Relaxed point defects in ScRbS2 (P63/mmc)

Each is one defect in a periodic cell, named by the atoms that it adds and removes. Nearby atoms may have rearranged, and its site needn't be the most stable one. Unless it was free, the lattice is the bulk crystal's, which may come from another functional.

S in place of one Sc atom (Rb14S29Sc13, charge -1), loosely relaxed in r2SCAN:
56
Lattice="-7.6965 6.6654 0 -9.6206 -3.3327 0 -1.9241 3.3327 15.1671" pbc="T T T"
Sc -13.597 3.317 0.007
Sc -5.802 3.358 0.016
S -0.701 -0.001 0.117
Sc -9.538 3.279 0.154
S -2.001 1.174 1.253
S -7.671 -2.156 1.413
S -9.691 1.028 1.393
S -13.419 1.098 1.386
S -5.765 1.055 1.396
S -11.535 4.453 1.411
S -7.631 4.001 1.619
Rb -9.633 -1.17 3.741
Rb -15.398 2.219 3.698
Rb -9.527 5.56 3.687
Rb -11.53 2.235 3.772
Rb -3.87 2.216 3.766
Rb -13.439 5.525 3.775
Rb -7.702 1.954 3.862
S -13.463 1.106 6.187
S -9.64 1.087 6.215
S -5.741 1.104 6.216
S -1.918 1.114 6.173
S -15.381 4.442 6.176
S -11.514 4.446 6.18
S -7.675 4.417 6.172
Sc -11.543 0.003 7.596
Sc -7.699 -0.008 7.588
Sc -13.453 3.334 7.569
Sc -9.608 3.337 7.577
Sc -5.767 3.335 7.586
Sc -11.522 6.668 7.569
Sc -7.674 6.658 7.557
S -13.473 5.572 8.946
S -9.587 5.582 8.943
S -11.539 2.248 8.974
S -7.702 2.221 8.979
S -3.832 2.22 8.988
S -17.308 5.542 8.973
S -5.76 5.554 8.966
Rb -11.526 4.686 11.308
Rb -9.676 1.081 11.448
Rb -5.765 1.185 11.376
Rb -15.319 4.428 11.399
Rb -7.745 4.467 11.389
Rb -3.799 4.458 11.422
Rb -9.595 7.824 11.449
S -11.547 2.609 13.549
S -7.732 2.22 13.726
S -17.233 5.468 13.748
S -5.791 5.496 13.739
S -9.613 5.603 13.793
S -13.456 5.704 13.77
S -11.542 8.914 13.927
Sc -13.454 3.462 14.972
Sc -9.713 3.278 15.128
Sc -5.971 3.315 15.164

S in place of one Sc atom (Rb14S29Sc13, charge -3), relaxed in r2SCAN:
56
Lattice="-7.6965 6.6654 0 -9.6206 -3.3327 0 -1.9241 3.3327 15.1671" pbc="T T T"
Sc -11.478 -0.018 0.044
Sc -7.656 -0.045 0.026
Sc -3.634 0.023 0.003
Sc -13.516 3.35 -0.001
Sc -5.748 3.382 0.042
Sc -9.513 3.32 0.082
S -9.584 1.108 1.439
S -5.688 1.105 1.367
S -13.45 1.194 1.428
S -11.428 4.462 1.402
S -7.52 -2.102 1.486
S -7.61 4.183 1.559
S -2.111 1.375 1.661
Rb -9.51 5.618 3.644
Rb -9.579 -1.128 3.695
Rb -11.519 2.236 3.717
Rb -15.409 2.295 3.661
Rb -13.3 5.62 3.71
Rb -7.667 2.051 3.771
Rb -4.033 2.371 3.782
S -13.467 1.132 6.23
S -9.647 1.105 6.214
S -5.772 1.113 6.244
S -1.927 1.139 6.208
S -7.683 4.448 6.187
S -15.38 4.454 6.186
S -11.52 4.458 6.192
Sc -11.554 0.011 7.627
Sc -7.717 -0.004 7.573
Sc -13.46 3.336 7.584
Sc -5.782 3.345 7.607
Sc -9.633 3.356 7.578
Sc -11.526 6.686 7.591
Sc -7.686 6.679 7.577
S -7.754 2.253 8.946
S -13.469 5.538 8.927
S -3.871 2.216 9.017
S -11.553 2.253 9.005
S -17.295 5.569 9
S -9.597 5.585 8.97
S -5.771 5.552 8.978
Rb -6.2 0.915 11.278
Rb -15.252 4.327 11.46
Rb -7.682 4.447 11.481
Rb -3.788 4.373 11.546
Rb -11.52 4.697 11.465
Rb -9.521 7.833 11.503
Rb -9.734 1.125 11.587
S -11.98 8.292 13.367
S -11.5 2.572 13.694
S -17.083 5.46 13.697
S -7.691 2.257 13.772
S -13.477 5.543 13.842
S -5.721 5.537 13.777
S -9.533 5.608 13.797
S -3.174 3.046 14.348

S in place of one Sc atom (Rb14S29Sc13, charge -2, atomic moments summing to 0.7 μB), loosely relaxed in r2SCAN:
56
Lattice="-7.6965 6.6654 0 -9.6206 -3.3327 0 -1.9241 3.3327 15.1671" pbc="T T T"
Sc -11.539 0.006 0.024
Sc -3.716 0.065 0.007
Sc -5.795 3.406 0
Sc -7.633 -0.075 0.052
Sc -9.531 3.197 0.119
S -5.71 1.122 1.364
S -13.465 1.175 1.411
S -11.445 4.448 1.387
S -7.538 -2.137 1.469
S -9.612 1.041 1.46
S -7.68 4.226 1.482
S -2.122 1.343 1.638
Rb -9.567 -1.168 3.747
Rb -15.442 2.264 3.679
Rb -13.324 5.613 3.744
Rb -9.533 5.598 3.689
Rb -7.673 2.093 3.791
Rb -11.54 2.237 3.751
Rb -4.023 2.351 3.829
S -13.468 1.13 6.223
S -9.636 1.102 6.209
S -5.772 1.11 6.241
S -1.928 1.131 6.201
S -15.371 4.445 6.192
S -11.519 4.447 6.196
S -7.68 4.437 6.194
Sc -11.549 0.008 7.612
Sc -7.709 -0.008 7.583
Sc -13.455 3.334 7.585
Sc -9.624 3.343 7.582
Sc -5.773 3.341 7.605
Sc -11.525 6.673 7.585
Sc -7.685 6.672 7.573
S -13.462 5.547 8.942
S -11.545 2.239 8.997
S -7.729 2.237 8.962
S -3.851 2.212 9.01
S -17.304 5.56 8.986
S -9.599 5.571 8.967
S -5.769 5.555 8.979
Rb -5.987 1.01 11.299
Rb -15.275 4.396 11.414
Rb -7.69 4.444 11.428
Rb -11.528 4.577 11.401
Rb -9.517 7.775 11.439
Rb -9.684 1.111 11.515
Rb -3.812 4.405 11.464
S -11.772 8.468 13.546
S -11.547 2.48 13.715
S -17.155 5.481 13.696
S -7.676 2.256 13.762
S -9.572 5.53 13.779
S -13.443 5.574 13.812
S -5.761 5.559 13.757
S -3.098 3.348 14.488
Sc -15.447 6.684 15.159

Rb in place of one S atom (Rb15S27Sc14, charge +1), loosely relaxed in r2SCAN:
56
Lattice="-7.6965 6.6654 0 -9.6206 -3.3327 0 -1.9241 3.3327 15.1671" pbc="T T T"
Sc -11.548 0.005 0.019
Sc -7.697 -0.004 0.02
Sc -3.841 -0.003 0.029
Sc -9.621 3.327 0.023
Sc -5.772 3.321 0
S -7.699 -2.229 1.362
S -13.485 1.141 1.375
S -9.631 1.096 1.397
S -5.758 1.106 1.403
S -1.896 1.104 1.391
S -11.546 4.429 1.4
S -7.696 4.434 1.378
Rb -7.713 2.122 3.719
Rb -15.49 2.278 3.708
Rb -3.747 2.277 3.71
Rb -9.613 -1.116 3.783
Rb -11.497 2.231 3.792
Rb -13.475 5.487 3.787
Rb -9.653 5.576 3.793
S -13.663 1.258 6.048
S -5.551 1.185 6.052
S -7.733 4.196 6.06
S -11.545 4.427 6.216
S -9.645 0.978 6.311
S -1.819 1.157 6.292
S -15.496 4.518 6.293
Sc -11.915 0.243 7.33
Sc -7.325 0.204 7.299
Sc -7.666 6.24 7.306
Sc -9.665 3.241 7.606
Sc -5.773 3.338 7.616
Sc -13.52 3.418 7.605
Sc -11.448 6.662 7.608
S -7.694 2.12 8.989
S -11.567 2.169 8.992
S -3.724 2.259 8.965
S -13.519 5.638 8.982
S -9.516 5.581 8.968
S -5.834 5.603 8.986
Rb -17.371 5.529 9.088
Rb -11.535 4.455 11.327
Rb -5.744 1.16 11.384
Rb -7.671 4.42 11.381
Rb -3.879 4.43 11.375
Rb -9.617 1.29 11.537
Rb -15.235 4.367 11.53
Rb -9.785 7.663 11.544
S -17.319 5.553 13.681
S -11.574 2.243 13.778
S -7.675 2.241 13.797
S -9.618 5.519 13.789
S -5.77 5.537 13.797
S -13.438 5.571 13.78
S -11.557 8.896 13.797
Sc -1.932 3.333 15.157
Sc -15.382 6.675 15.158

Rb in place of one S atom (Rb15S27Sc14, charge +3), relaxed in r2SCAN:
56
Lattice="-7.6965 6.6654 0 -9.6206 -3.3327 0 -1.9241 3.3327 15.1671" pbc="T T T"
Sc -11.546 -0.003 0.031
Sc -7.696 -0.013 0.03
Sc -3.845 -0.011 0.046
Sc -13.456 3.329 0.002
Sc -9.621 3.319 0.038
Sc -5.774 3.311 0.011
S -7.697 -2.24 1.364
S -13.482 1.127 1.379
S -9.63 1.089 1.404
S -5.761 1.097 1.411
S -1.897 1.097 1.395
S -11.547 4.422 1.407
S -7.694 4.432 1.378
Rb -9.606 -1.128 3.718
Rb -7.698 2.133 3.661
Rb -11.517 2.229 3.732
Rb -15.463 2.256 3.654
Rb -3.768 2.259 3.658
Rb -13.472 5.497 3.725
Rb -9.654 5.556 3.722
S -13.673 1.248 6.095
S -5.54 1.202 6.093
S -7.717 4.175 6.095
S -9.626 0.959 6.344
S -1.802 1.154 6.337
S -11.542 4.431 6.261
S -15.5 4.504 6.332
Sc -11.903 0.212 7.307
Sc -7.322 0.189 7.305
Sc -7.709 6.229 7.297
Sc -9.684 3.215 7.616
Sc -5.768 3.321 7.647
Sc -13.526 3.43 7.617
Sc -11.425 6.645 7.607
S -11.585 2.13 8.974
S -7.688 2.103 8.964
S -3.75 2.273 8.958
S -13.528 5.62 8.978
S -9.527 5.555 8.972
S -5.873 5.592 8.962
Rb -17.317 5.524 9.221
Rb -11.54 4.437 11.433
Rb -5.765 1.136 11.475
Rb -7.671 4.413 11.479
Rb -3.883 4.423 11.477
Rb -9.625 1.305 11.627
Rb -15.208 4.332 11.631
Rb -9.802 7.656 11.631
S -17.317 5.541 13.693
S -11.576 2.236 13.8
S -7.675 2.227 13.82
S -9.622 5.51 13.812
S -5.774 5.524 13.827
S -13.435 5.564 13.803
S -11.568 8.887 13.822
Sc -9.628 9.992 15.162

Rb in place of one S atom (Rb15S27Sc14, charge +2, atomic moments summing to 0.7 μB), loosely relaxed in r2SCAN:
56
Lattice="-7.6965 6.6654 0 -9.6206 -3.3327 0 -1.9241 3.3327 15.1671" pbc="T T T"
Sc -11.548 0.003 0.018
Sc -7.697 -0.005 0.023
Sc -3.841 -0.002 0.029
Sc -9.619 3.329 0.02
Sc -5.771 3.322 -0.001
S -7.697 -2.232 1.355
S -13.481 1.137 1.372
S -9.633 1.101 1.391
S -5.756 1.107 1.398
S -1.896 1.104 1.387
S -11.544 4.43 1.394
S -7.694 4.436 1.371
Rb -7.702 2.123 3.693
Rb -15.481 2.275 3.685
Rb -3.758 2.272 3.688
Rb -9.605 -1.115 3.754
Rb -11.505 2.235 3.767
Rb -13.476 5.496 3.76
Rb -9.653 5.575 3.765
S -5.544 1.195 6.062
S -13.662 1.257 6.061
S -7.735 4.191 6.068
S -11.542 4.433 6.228
S -9.633 0.975 6.32
S -1.814 1.161 6.307
S -15.489 4.521 6.306
Sc -11.905 0.233 7.307
Sc -7.322 0.208 7.296
Sc -7.682 6.24 7.294
Sc -9.675 3.235 7.602
Sc -5.778 3.345 7.624
Sc -13.519 3.428 7.603
Sc -11.439 6.662 7.601
S -3.727 2.27 8.95
S -7.699 2.113 8.973
S -11.576 2.151 8.976
S -13.527 5.633 8.971
S -9.522 5.572 8.96
S -5.847 5.618 8.972
Rb -17.35 5.531 9.129
Rb -5.75 1.156 11.407
Rb -7.667 4.42 11.407
Rb -3.885 4.43 11.404
Rb -11.539 4.451 11.359
Rb -9.621 1.297 11.56
Rb -15.228 4.356 11.559
Rb -9.792 7.665 11.568
S -17.32 5.554 13.685
S -11.574 2.243 13.784
S -7.676 2.238 13.803
S -9.617 5.516 13.795
S -5.773 5.535 13.804
S -13.436 5.57 13.784
S -11.563 8.897 13.801
Sc -1.934 3.333 15.155
Sc -15.38 6.67 15.158

Sc in place of one S atom (Rb14S27Sc15, charge +1, atomic moments summing to 1.5 μB), relaxed in r2SCAN:
56
Lattice="-7.6965 6.6654 0 -9.6206 -3.3327 0 -1.9241 3.3327 15.1671" pbc="T T T"
Sc -11.529 -0.002 0.005
Sc -7.682 -0.029 0.027
Sc -3.856 0.014 0.032
Sc -17.311 3.343 0.04
Sc -13.447 3.33 0.013
Sc -5.744 3.324 0.043
Sc -9.632 3.315 0.056
S -7.679 -2.224 1.409
S -13.444 1.104 1.404
S -9.616 1.09 1.405
S -5.745 1.103 1.419
S -1.908 1.123 1.416
S -11.534 4.445 1.414
S -7.695 4.433 1.406
Rb -15.398 2.239 3.706
Rb -7.661 2.162 3.72
Rb -9.598 -1.1 3.791
Rb -3.797 2.216 3.797
Rb -11.512 2.252 3.757
Rb -13.426 5.543 3.767
Rb -9.602 5.59 3.795
S -13.575 1.207 6.086
S -7.658 4.281 6.078
S -9.535 1.148 6.18
S -5.731 1.097 6.172
S -15.309 4.504 6.172
S -11.496 4.46 6.19
S -1.781 1.183 6.377
Sc -11.615 0.386 7.342
Sc -7.392 6.389 7.32
Sc -7.611 0.066 7.55
Sc -5.712 3.283 7.573
Sc -13.441 3.412 7.589
Sc -9.566 3.358 7.563
Sc -11.586 6.619 7.577
Sc -9.114 8.049 8.892
S -7.659 2.211 8.979
S -11.511 2.309 8.969
S -3.758 2.284 8.98
S -5.695 5.522 8.965
S -13.47 5.578 9.015
S -9.513 5.573 8.985
Rb -9.598 1.096 11.386
Rb -5.769 1.14 11.414
Rb -15.398 4.446 11.397
Rb -11.522 4.437 11.42
Rb -7.648 4.432 11.416
Rb -3.805 4.469 11.421
Rb -9.76 7.689 11.821
S -11.527 2.212 13.794
S -7.687 2.215 13.799
S -17.305 5.554 13.817
S -13.451 5.563 13.782
S -5.762 5.561 13.795
S -9.608 5.503 13.853
S -11.578 8.913 13.853

Sc in place of one S atom (Rb14S27Sc15, charge +3, atomic moments summing to 1.2 μB), loosely relaxed in r2SCAN:
56
Lattice="-7.6965 6.6654 0 -9.6206 -3.3327 0 -1.9241 3.3327 15.1671" pbc="T T T"
Sc -11.537 -0.016 0.012
Sc -3.834 -0.014 0.025
Sc -17.301 3.329 0.008
Sc -9.625 3.31 0.009
Sc -5.734 3.316 0.029
S -7.686 -2.209 1.377
S -13.463 1.113 1.41
S -9.619 1.09 1.379
S -5.728 1.074 1.407
S -1.9 1.077 1.408
S -11.562 4.407 1.372
S -7.683 4.395 1.36
Rb -7.665 2.046 3.627
Rb -15.56 2.283 3.607
Rb -9.641 5.321 3.606
Rb -9.612 -1.101 3.678
Rb -11.525 2.177 3.697
Rb -3.787 2.239 3.714
Rb -13.46 5.468 3.725
S -9.482 7.372 5.956
S -13.779 1.427 6.063
S -7.71 4.01 6.095
S -5.659 1.084 6.182
S -11.556 4.342 6.265
S -15.675 4.627 6.509
S -9.773 0.899 6.601
Sc -7.474 6.036 7.352
Sc -11.416 6.58 7.462
Sc -12.035 0.909 7.594
Sc -5.686 3.238 7.565
Sc -7.448 0.201 7.679
Sc -9.607 3.359 7.723
Sc -13.607 3.644 7.711
Sc -10.472 -1.414 7.823
S -3.391 2.279 8.767
S -9.422 5.733 8.933
S -5.671 5.42 8.996
S -7.615 2.288 9.056
S -13.365 5.74 9.057
S -11.608 2.616 9.205
Rb -9.611 1.117 11.487
Rb -5.715 1.198 11.526
Rb -15.371 4.438 11.455
Rb -3.807 4.419 11.537
Rb -7.68 4.477 11.522
Rb -11.491 4.629 11.59
Rb -9.588 7.77 11.577
S -11.529 2.232 13.788
S -7.683 2.222 13.784
S -17.297 5.546 13.785
S -5.748 5.545 13.8
S -13.481 5.553 13.791
S -9.58 5.56 13.832
S -11.524 8.875 13.814
Sc -9.593 3.323 15.163
Sc -15.388 6.657 15.165

Sc in place of one S atom (Rb14S27Sc15, charge +5), relaxed in r2SCAN:
56
Lattice="-7.6965 6.6654 0 -9.6206 -3.3327 0 -1.9241 3.3327 15.1671" pbc="T T T"
Sc -11.535 0.005 0.043
Sc -7.675 -0.008 -0.001
Sc -17.284 3.321 0.028
Sc -9.594 3.322 0.005
Sc -13.461 3.363 0.041
Sc -5.764 3.35 0.009
S -5.699 1.125 1.323
S -7.666 -2.189 1.429
S -9.611 1.098 1.388
S -1.891 1.079 1.383
S -13.461 1.155 1.403
S -11.476 4.436 1.365
S -7.676 4.419 1.396
Rb -7.598 2.037 3.521
Rb -3.699 2.326 3.572
Rb -13.205 5.661 3.565
Rb -9.66 -1.089 3.657
Rb -15.457 2.238 3.673
Rb -11.473 2.283 3.699
Rb -9.566 5.548 3.672
S -15.077 4.809 5.857
S -5.245 1.348 6.115
S -7.875 3.766 6.113
S -13.573 1.276 6.166
S -11.387 4.503 6.345
S -9.29 7.763 6.736
S -9.658 0.617 6.866
Sc -7.204 0.7 7.261
Sc -13.438 3.516 7.44
Sc -8.382 5.648 7.505
Sc -5.762 3.501 7.613
Sc -12.012 0.142 7.651
Sc -16.476 4.935 7.691
Sc -11.59 6.655 7.811
Sc -9.856 2.997 7.86
S -6.195 5.99 8.65
S -13.931 5.684 8.868
S -11.883 2.213 9.069
S -3.959 2.267 9.099
S -7.607 2.39 9.067
S -9.936 5.28 9.269
Rb -9.631 1.17 11.536
Rb -9.625 7.754 11.544
Rb -5.795 1.074 11.562
Rb -15.379 4.429 11.616
Rb -11.731 4.383 11.641
Rb -3.941 4.422 11.599
Rb -7.662 4.49 11.568
S -11.545 2.196 13.829
S -7.688 2.227 13.794
S -9.625 5.546 13.785
S -17.303 5.576 13.784
S -5.754 5.581 13.83
S -11.512 8.872 13.795
S -13.495 5.563 13.853
Sc -5.731 3.318 15.152

Sc in place of one S atom (Rb14S27Sc15, charge -1), relaxed in r2SCAN:
56
Lattice="-7.6965 6.6654 0 -9.6206 -3.3327 0 -1.9241 3.3327 15.1671" pbc="T T T"
Sc -11.53 -0.004 0.004
Sc -7.68 -0.031 0.03
Sc -3.856 0.012 0.032
Sc -17.309 3.344 0.038
Sc -13.446 3.33 0.014
Sc -5.74 3.325 0.043
Sc -9.63 3.312 0.055
S -7.687 -2.228 1.415
S -13.448 1.102 1.414
S -9.619 1.08 1.413
S -5.75 1.102 1.426
S -1.912 1.117 1.426
S -11.538 4.442 1.423
S -7.698 4.431 1.412
Rb -15.408 2.244 3.729
Rb -7.664 2.156 3.738
Rb -9.612 -1.113 3.829
Rb -11.502 2.249 3.778
Rb -3.796 2.211 3.821
Rb -13.443 5.537 3.784
Rb -9.604 5.596 3.816
S -7.668 4.272 6.05
S -5.741 1.085 6.147
S -13.579 1.205 6.069
S -9.533 1.142 6.164
S -15.325 4.489 6.17
S -11.507 4.458 6.156
S -1.777 1.197 6.409
Sc -7.414 6.358 7.34
Sc -11.614 0.408 7.353
Sc -11.605 6.61 7.545
Sc -7.63 0.06 7.57
Sc -5.716 3.283 7.561
Sc -13.438 3.412 7.585
Sc -9.567 3.369 7.556
Sc -9.139 8.045 8.928
S -7.665 2.216 9.002
S -11.514 2.326 8.99
S -3.749 2.282 8.981
S -5.687 5.514 8.98
S -13.453 5.587 9.037
S -9.499 5.589 8.976
Rb -9.595 1.117 11.364
Rb -5.758 1.15 11.39
Rb -15.374 4.444 11.372
Rb -7.649 4.446 11.388
Rb -11.503 4.451 11.396
Rb -3.792 4.461 11.396
Rb -9.731 7.692 11.816
S -11.523 2.219 13.782
S -7.678 2.218 13.788
S -9.6 5.502 13.842
S -17.297 5.558 13.8
S -13.443 5.565 13.776
S -5.756 5.56 13.783
S -11.571 8.917 13.84

Sc in place of one S atom (Rb14S27Sc15, charge +2, atomic moments summing to 1.9 μB), relaxed in r2SCAN:
56
Lattice="-7.6965 6.6654 0 -9.6206 -3.3327 0 -1.9241 3.3327 15.1671" pbc="T T T"
Sc -9.611 -3.318 0.035
Sc -11.529 0.001 0.002
Sc -7.68 -0.027 0.023
Sc -3.853 0.016 0.029
Sc -13.44 3.335 0.016
Sc -9.625 3.317 0.049
Sc -5.743 3.327 0.044
S -7.679 -2.222 1.402
S -13.443 1.111 1.4
S -9.615 1.091 1.396
S -5.744 1.105 1.414
S -1.904 1.12 1.404
S -11.528 4.445 1.408
S -7.693 4.438 1.401
Rb -15.405 2.242 3.679
Rb -11.505 2.245 3.731
Rb -7.671 2.159 3.688
Rb -3.783 2.233 3.747
Rb -13.43 5.536 3.736
Rb -9.599 -1.106 3.751
Rb -9.608 5.591 3.758
S -13.599 1.225 6.101
S -7.673 4.255 6.087
S -9.535 1.098 6.221
S -5.671 1.136 6.155
S -11.484 4.444 6.201
S -15.341 4.523 6.208
S -1.769 1.187 6.399
Sc -11.665 0.367 7.333
Sc -7.428 6.368 7.299
Sc -7.493 0.111 7.488
Sc -11.546 6.605 7.54
Sc -9.578 3.303 7.574
Sc -5.74 3.321 7.577
Sc -13.446 3.424 7.596
Sc -9.204 7.992 8.947
S -7.657 2.191 8.974
S -11.522 2.28 8.967
S -3.779 2.296 8.994
S -9.518 5.545 9.006
S -5.728 5.544 8.962
S -13.464 5.599 8.994
Rb -9.599 1.103 11.431
Rb -11.526 4.44 11.449
Rb -15.386 4.458 11.432
Rb -5.756 1.137 11.452
Rb -7.646 4.411 11.459
Rb -3.829 4.485 11.462
Rb -9.706 7.72 11.854
S -11.524 2.215 13.79
S -7.684 2.214 13.799
S -9.603 5.51 13.843
S -17.292 5.562 13.811
S -13.45 5.563 13.782
S -5.766 5.567 13.795
S -11.571 8.913 13.844

Sc in place of one S atom (Rb14S27Sc15, charge +4, atomic moments summing to 0.8 μB), relaxed in r2SCAN:
56
Lattice="-7.6965 6.6654 0 -9.6206 -3.3327 0 -1.9241 3.3327 15.1671" pbc="T T T"
Sc -11.538 0.01 0.041
Sc -7.681 -0.003 0.007
Sc -17.291 3.33 0.028
Sc -9.599 3.329 0.009
Sc -13.46 3.362 0.043
Sc -5.766 3.353 0.011
S -5.712 1.133 1.337
S -7.669 -2.192 1.427
S -9.618 1.102 1.395
S -1.897 1.091 1.391
S -13.464 1.152 1.406
S -11.485 4.443 1.372
S -7.685 4.424 1.399
Rb -7.623 2.047 3.562
Rb -3.711 2.317 3.597
Rb -13.227 5.664 3.579
Rb -9.648 -1.096 3.665
Rb -15.458 2.23 3.671
Rb -11.486 2.276 3.705
Rb -9.578 5.565 3.686
S -15.085 4.719 5.873
S -5.331 1.321 6.119
S -7.848 3.899 6.101
S -13.58 1.249 6.163
S -11.434 4.479 6.311
S -9.661 0.666 6.736
S -9.349 7.772 6.688
Sc -7.234 0.586 7.337
Sc -13.459 3.49 7.469
Sc -11.986 0.139 7.62
Sc -5.773 3.471 7.607
Sc -8.283 5.744 7.555
Sc -16.519 4.927 7.701
Sc -9.835 3.038 7.784
Sc -11.578 6.646 7.766
S -6.108 5.95 8.746
S -13.824 5.645 8.914
S -11.811 2.192 9.056
S -3.944 2.264 9.085
S -7.633 2.361 9.052
S -9.917 5.298 9.238
Rb -9.63 1.176 11.541
Rb -9.631 7.754 11.547
Rb -5.79 1.085 11.559
Rb -15.374 4.442 11.626
Rb -11.724 4.385 11.622
Rb -3.944 4.439 11.576
Rb -7.664 4.484 11.566
S -11.545 2.204 13.825
S -7.687 2.231 13.799
S -9.625 5.549 13.786
S -17.307 5.58 13.783
S -13.488 5.569 13.848
S -5.756 5.581 13.825
S -11.515 8.882 13.794
Sc -5.734 3.327 15.158

Sc in place of one Rb atom (Rb13S28Sc15, charge +2), relaxed in r2SCAN:
56
Lattice="-7.6965 6.6654 0 -9.6206 -3.3327 0 -1.9241 3.3327 15.1671" pbc="T T T"
Sc -9.628 -3.313 0.048
Sc -11.528 -0.005 0.042
Sc -7.712 -0.01 0.043
Sc -3.84 0.007 0.01
Sc -13.481 3.339 0.013
Sc -9.624 3.317 0.007
S -13.483 1.111 1.36
S -5.762 1.122 1.361
S -11.545 4.442 1.367
S -7.694 4.423 1.358
S -7.757 -2.188 1.501
S -9.619 1.049 1.484
S -1.869 1.146 1.496
Rb -15.392 2.157 3.681
Rb -11.597 2.244 3.675
Rb -7.652 2.244 3.68
Rb -3.898 2.247 3.683
Rb -9.616 5.483 3.674
Rb -13.413 5.587 3.677
Sc -9.618 -1.133 4.701
S -9.617 0.941 5.959
S -1.791 1.172 5.972
S -15.52 4.508 5.977
S -13.453 1.103 6.169
S -5.779 1.097 6.167
S -11.539 4.44 6.167
S -7.694 4.447 6.174
Sc -5.767 3.325 7.538
Sc -11.58 -0.007 7.592
Sc -7.676 0.037 7.595
Sc -13.366 3.243 7.564
Sc -9.595 3.465 7.573
Sc -11.67 6.621 7.567
Sc -7.671 6.627 7.602
S -11.486 2.201 8.902
S -7.737 2.221 8.9
S -3.824 2.184 8.902
S -13.513 5.51 8.9
S -17.317 5.554 8.91
S -9.639 5.61 8.907
S -5.749 5.582 8.901
Rb -9.613 1.115 11.439
Rb -5.78 1.11 11.438
Rb -15.404 4.446 11.443
Rb -11.56 4.437 11.434
Rb -7.692 4.441 11.43
Rb -3.836 4.433 11.423
Rb -9.623 7.787 11.448
S -11.546 2.221 13.8
S -7.711 2.223 13.806
S -13.47 5.548 13.799
S -9.643 5.537 13.78
S -5.746 5.546 13.783
S -17.326 5.587 13.796
S -11.546 8.901 13.804
Sc -7.698 6.663 15.135

Sc in place of one Rb atom (Rb13S28Sc15, charge +1, atomic moments summing to 0.7 μB), loosely relaxed in r2SCAN:
56
Lattice="-7.6965 6.6654 0 -9.6206 -3.3327 0 -1.9241 3.3327 15.1671" pbc="T T T"
Sc -9.631 -3.317 0.016
Sc -11.529 -0.008 0.017
Sc -7.712 -0.013 0.02
S -7.743 -2.201 1.449
S -13.48 1.111 1.359
S -9.62 1.057 1.449
S -5.76 1.117 1.356
S -1.893 1.129 1.423
S -11.542 4.439 1.365
S -7.693 4.428 1.358
Rb -15.396 2.184 3.712
Rb -11.576 2.233 3.705
Rb -7.663 2.239 3.706
Rb -3.853 2.23 3.71
Rb -9.609 5.535 3.705
Rb -13.434 5.573 3.702
Sc -9.565 -1.082 4.885
S -1.798 1.174 6.033
S -9.643 1.073 6.052
S -15.436 4.439 6.062
S -13.455 1.095 6.165
S -5.779 1.093 6.161
S -7.699 4.437 6.169
S -11.551 4.45 6.159
Sc -13.423 3.287 7.545
Sc -5.778 3.318 7.54
Sc -11.605 0.028 7.627
Sc -7.719 0.011 7.564
Sc -9.595 3.378 7.557
Sc -11.659 6.605 7.582
Sc -7.678 6.605 7.628
S -11.52 2.225 8.928
S -7.701 2.227 8.936
S -3.839 2.191 8.921
S -17.327 5.546 8.935
S -13.486 5.536 8.939
S -9.635 5.576 8.914
S -5.753 5.57 8.929
Rb -9.613 1.114 11.387
Rb -5.782 1.109 11.393
Rb -15.398 4.446 11.397
Rb -11.546 4.436 11.396
Rb -7.702 4.444 11.387
Rb -3.842 4.435 11.386
Rb -9.624 7.773 11.399
S -11.547 2.219 13.77
S -7.704 2.228 13.782
S -9.631 5.541 13.768
S -17.327 5.575 13.771
S -13.474 5.551 13.782
S -5.758 5.551 13.76
S -11.544 8.881 13.774
Sc -7.695 6.665 15.131
Sc -5.753 3.34 15.159
Sc -11.546 6.641 15.165
Sc -15.412 6.675 15.165
